Relaxed surfaces of TaSi2 (P6422)

Miller indices refer to the conventional cell with roughly a = 4.8 Å, c = 6.6 Å. A slab's termination, or an adsorbate's site, needn't be the most stable one. Unless it was free, the lattice is the bulk crystal's, which may come from another functional.

A (10-11) slab with H added as an adsorbate (HSi36Ta18), relaxed in r2SCAN with the first 28 atoms held:
55
Lattice="2.3893 7.7542 0 -9.5574 0 0 0 0 25.458" pbc="T T F"
Si -6.028 2.45 6.372
Si -1.249 2.45 6.372
Si -7.173 0.263 6.89
Si -2.395 0.263 6.89
Ta -8.443 2.604 7.444
Ta -3.665 2.604 7.444
Si -3.486 5.171 7.42
Si 1.293 5.171 7.42
Ta -7.164 7.431 7.991
Ta -2.386 7.431 7.991
Ta -5.933 4.408 8.56
Ta -1.154 4.408 8.56
Si -6.068 1.817 8.679
Si -1.289 1.817 8.679
Si -4.783 6.668 9.015
Si -0.004 6.668 9.015
Si -8.301 1.145 9.69
Si -3.522 1.145 9.69
Si -8.291 3.705 9.757
Si -3.512 3.705 9.757
Si -7.15 5.877 10.335
Si -2.371 5.877 10.335
Ta -5.979 0.365 10.882
Ta -1.2 0.365 10.882
Si -6.022 3.002 10.889
Si -1.243 3.002 10.889
Ta -4.768 5.185 11.479
Ta 0.01 5.185 11.479
Ta -8.365 2.25 12.075
Ta -3.593 2.25 12.067
Si -6.026 7.371 12.061
Si -1.24 7.368 12.073
Si -7.149 4.487 12.616
Si -2.371 4.49 12.624
Si -3.5 6.661 13.199
Si 1.274 6.655 13.201
Si -5.911 1.47 13.277
Si -1.127 1.47 13.273
Si -4.771 3.684 13.948
Si 0.002 3.707 13.918
Si -8.417 0.766 14.274
Si -3.664 0.809 14.284
Ta -5.919 5.935 14.372
Ta -1.15 5.967 14.391
Ta -7.169 2.945 14.981
Ta -2.357 2.966 15.013
Ta -6.04 0.007 15.515
Ta -1.237 0.008 15.502
Si -3.506 5.213 15.518
Si 1.306 5.201 15.535
Si -0.002 2.319 16.04
Si -4.794 2.359 16.097
H -1.197 3.407 16.534
Si -8.407 0.105 16.588
Si -3.606 0.21 16.589

A (10-11) slab with H added as an adsorbate (HSi36Ta18), relaxed in r2SCAN with the first 28 atoms held:
55
Lattice="2.3893 7.7542 0 -9.5574 0 0 0 0 25.458" pbc="T T F"
Si -6.028 2.45 6.372
Si -1.249 2.45 6.372
Si -7.173 0.263 6.89
Si -2.395 0.263 6.89
Ta -8.443 2.604 7.444
Ta -3.665 2.604 7.444
Si -3.486 5.171 7.42
Si 1.293 5.171 7.42
Ta -7.164 7.431 7.991
Ta -2.386 7.431 7.991
Ta -5.933 4.408 8.56
Ta -1.154 4.408 8.56
Si -6.068 1.817 8.679
Si -1.289 1.817 8.679
Si -4.783 6.668 9.015
Si -0.004 6.668 9.015
Si -8.301 1.145 9.69
Si -3.522 1.145 9.69
Si -8.291 3.705 9.757
Si -3.512 3.705 9.757
Si -7.15 5.877 10.335
Si -2.371 5.877 10.335
Ta -5.979 0.365 10.882
Ta -1.2 0.365 10.882
Si -6.022 3.002 10.889
Si -1.243 3.002 10.889
Ta -4.768 5.185 11.479
Ta 0.01 5.185 11.479
Ta -8.364 2.253 12.082
Ta -3.59 2.263 12.086
Si -6.025 7.365 12.063
Si -1.236 7.376 12.064
Si -7.145 4.491 12.62
Si -2.371 4.498 12.618
Si -3.516 6.653 13.203
Si 1.269 6.665 13.199
Si -5.917 1.456 13.265
Si -1.127 1.471 13.255
Si -0.006 3.706 13.938
Si -4.777 3.688 13.997
Si -8.449 0.78 14.279
Si -3.644 0.785 14.258
Ta -5.923 5.942 14.396
Ta -1.147 5.96 14.394
Ta -7.178 2.931 14.937
Ta -2.355 2.924 14.955
Ta -1.267 0.022 15.511
Si -3.459 5.185 15.527
Si 1.298 5.194 15.526
Ta -3.666 7.747 15.505
Si -0.002 2.365 16.056
Si -4.854 2.332 16.154
Si -3.652 0.118 16.558
Si -8.412 0.161 16.587
H -4.661 2.9 17.524
